Relaxed point defects in SrAu2Zn9 (I41/amd)

Each is one defect in a periodic cell, named by the atoms that it adds and removes. Nearby atoms may have rearranged, and its site needn't be the most stable one. Unless it was free, the lattice is the bulk crystal's, which may come from another functional.

One Zn vacancy (Au12Sr6Zn53), relaxed in r2SCAN:
71
Lattice="0 10.7574 0 5.3787 -5.3787 10.3942 21.5149 0 20.7883" pbc="T T T"
Zn 2.274 6.753 2.966
Zn 2.274 9.383 2.966
Zn 2.257 1.349 3.928
Zn 2.257 4.03 3.928
Zn 4.059 -0.453 4.716
Zn 4.059 5.832 4.716
Zn 5.379 8.068 6.067
Au 5.379 -0.021 6.945
Au 5.379 5.4 6.945
Zn 7.638 6.748 7.434
Zn 7.638 9.389 7.434
Zn 5.379 2.689 7.796
Au 8.089 2.689 8.646
Zn 6.706 0.441 9.165
Zn 6.706 4.938 9.165
Sr 5.379 -2.689 9.585
Zn 8.48 -1.369 9.902
Zn 8.48 6.747 9.902
Zn 8.521 1.37 10.876
Zn 8.521 4.009 10.876
Zn 10.757 8.068 11.207
Zn 6.719 -4.946 11.663
Zn 6.719 -0.433 11.663
Au 8.105 -2.689 12.143
Zn 9.442 -0.415 12.626
Zn 12.073 -0.415 12.626
Zn 9.442 5.794 12.626
Zn 12.073 5.794 12.626
Sr 10.757 2.689 12.993
Zn 13.879 6.728 14.322
Zn 13.879 9.408 14.322
Sr 10.757 -2.689 14.72
Zn 12.077 0.453 15.11
Zn 12.077 4.926 15.11
Au 13.482 2.689 15.6
Zn 14.816 0.412 16.083
Zn 14.816 4.967 16.083
Sr 16.136 8.068 16.4
Zn 13.006 -4.017 16.82
Zn 13.006 -1.362 16.82
Sr 16.136 2.689 18.19
Zn 14.816 -0.43 18.551
Zn 17.457 -0.43 18.551
Zn 14.816 5.809 18.551
Zn 17.457 5.809 18.551
Au 18.804 8.068 19.04
Zn 20.188 5.819 19.559
Zn 20.188 10.317 19.559
Zn 16.136 -2.689 19.919
Zn 18.414 1.369 20.296
Zn 18.414 4.01 20.296
Au 16.136 0.035 20.78
Au 16.136 5.344 20.78
Zn 18.372 -1.37 21.27
Zn 18.372 6.748 21.27
Sr 21.515 8.068 21.66
Zn 20.175 0.433 22.057
Zn 20.175 4.946 22.057
Au 18.788 2.689 22.537
Zn 19.241 -4.005 23.754
Zn 19.241 -1.374 23.754
Au 21.515 -0.037 24.237
Au 21.515 5.416 24.237
Zn 21.515 -2.689 25.172
Au 24.169 -2.689 25.994
Zn 22.835 -0.412 26.477
Zn 22.835 5.79 26.477
Zn 24.645 1.362 27.215
Zn 24.645 4.017 27.215
Zn 24.635 -4.01 28.223
Zn 24.635 -1.369 28.223

One Sr vacancy (Au12Sr5Zn54), relaxed in r2SCAN:
71
Lattice="0 10.7574 0 5.3787 -5.3787 10.3942 21.5149 0 20.7883" pbc="T T T"
Zn 2.2 6.753 2.936
Zn 2.2 9.383 2.936
Zn 2.285 1.37 3.962
Zn 2.285 4.009 3.962
Zn 4.055 -0.45 4.729
Zn 4.055 5.829 4.729
Zn 5.379 8.068 6.063
Au 5.379 0.048 6.965
Au 5.379 5.331 6.965
Zn 7.618 6.744 7.397
Zn 7.618 9.392 7.397
Zn 5.379 2.689 7.897
Au 8.141 2.689 8.649
Zn 6.694 0.49 9.19
Zn 6.694 4.889 9.19
Sr 5.379 -2.689 9.516
Zn 8.456 -1.356 9.879
Zn 8.456 6.734 9.879
Au 10.757 5.436 10.403
Au 10.757 10.7 10.403
Zn 8.481 1.381 10.896
Zn 8.481 3.997 10.896
Zn 10.757 8.068 11.26
Zn 6.687 -4.966 11.624
Zn 6.687 -0.413 11.624
Au 8.125 -2.689 12.118
Zn 9.424 -0.388 12.641
Zn 12.091 -0.388 12.641
Zn 9.424 5.767 12.641
Zn 12.091 5.767 12.641
Sr 10.757 2.689 13.005
Zn 13.851 6.749 14.356
Zn 13.851 9.387 14.356
Sr 10.757 -2.689 14.734
Zn 12.081 0.45 15.124
Zn 12.081 4.929 15.124
Au 13.494 2.689 15.556
Zn 14.812 0.427 16.081
Zn 14.812 4.952 16.081
Sr 16.136 8.068 16.457
Zn 13.02 -4.013 16.834
Zn 13.02 -1.365 16.834
Sr 16.136 2.689 18.181
Zn 14.817 -0.404 18.559
Zn 17.456 -0.404 18.559
Zn 14.817 5.783 18.559
Zn 17.456 5.783 18.559
Au 18.753 8.068 19.043
Zn 20.2 5.868 19.584
Zn 20.2 10.268 19.584
Zn 16.136 -2.689 19.931
Zn 18.437 1.356 20.273
Zn 18.437 4.023 20.273
Zn 18.412 -1.381 21.291
Zn 18.412 6.76 21.291
Zn 20.207 0.413 22.018
Zn 20.207 4.966 22.018
Au 18.768 2.689 22.512
Zn 21.515 2.689 23.378
Zn 19.315 -4.005 23.725
Zn 19.315 -1.374 23.725
Au 21.515 0.073 24.266
Au 21.515 5.306 24.266
Zn 21.515 -2.689 25.018
Au 24.157 -2.689 25.95
Zn 22.839 -0.427 26.475
Zn 22.839 5.805 26.475
Zn 24.631 1.365 27.228
Zn 24.631 4.013 27.228
Zn 24.654 -4.013 28.185
Zn 24.654 -1.366 28.185

One Au vacancy (Au11Sr6Zn54), relaxed in r2SCAN:
71
Lattice="0 10.7574 0 5.3787 -5.3787 10.3942 21.5149 0 20.7883" pbc="T T T"
Zn 1.254 0.441 1.343
Zn 2.234 6.771 2.958
Zn 2.121 9.445 3.022
Zn 2.121 1.312 3.907
Zn 2.234 3.986 3.971
Zn 4.027 -0.419 4.693
Zn 4.045 5.802 4.698
Au 2.718 8.067 5.189
Zn 5.379 8.096 6.094
Au 5.379 0.094 6.893
Au 5.379 5.407 6.932
Zn 7.646 6.762 7.438
Zn 7.622 9.427 7.398
Zn 5.379 2.742 7.792
Au 8.068 2.689 8.662
Zn 6.696 0.421 9.157
Zn 6.713 4.96 9.162
Sr 5.379 -2.712 9.562
Zn 8.491 -1.383 9.886
Zn 8.514 6.709 9.925
Au 10.757 5.285 10.43
Zn 8.502 1.361 10.886
Zn 8.438 4.015 10.922
Zn 10.757 8.04 11.23
Zn 6.703 -0.44 11.634
Au 8.097 -2.688 12.135
Zn 9.423 -0.423 12.625
Zn 12.092 -0.423 12.625
Zn 9.406 5.798 12.631
Zn 12.109 5.798 12.631
Sr 10.757 2.683 12.996
Zn 14.015 6.691 14.302
Zn 13.902 9.365 14.366
Sr 10.757 -2.683 14.722
Zn 12.092 0.423 15.092
Zn 12.109 4.959 15.087
Au 13.418 2.688 15.583
Zn 14.882 4.938 15.981
Zn 14.812 0.44 16.084
Sr 16.136 8.082 16.485
Zn 13.077 -4.015 16.796
Zn 13.013 -1.361 16.831
Sr 16.136 2.712 18.155
Zn 14.819 -0.421 18.561
Zn 17.453 -0.421 18.561
Zn 14.802 5.798 18.555
Zn 17.471 5.798 18.555
Au 18.826 8.068 19.056
Zn 20.198 5.799 19.551
Zn 20.18 10.338 19.556
Zn 16.136 -2.742 19.926
Zn 18.379 1.33 20.319
Zn 18.403 3.995 20.28
Au 16.136 5.351 20.786
Zn 18.455 -1.364 21.316
Zn 18.392 6.74 21.281
Sr 21.515 8.054 21.627
Zn 20.19 4.938 22.028
Zn 20.261 0.441 22.131
Au 18.797 2.691 22.529
Zn 21.515 2.592 23.397
Zn 19.281 -3.986 23.746
Zn 19.394 -1.312 23.81
Au 21.515 5.379 24.253
Zn 21.515 -2.592 25.109
Zn 22.769 -0.441 26.375
Zn 22.84 5.819 26.478
Zn 24.574 1.364 27.19
Zn 24.638 4.017 27.226
Zn 24.627 -3.995 28.226
Zn 24.651 -1.33 28.187
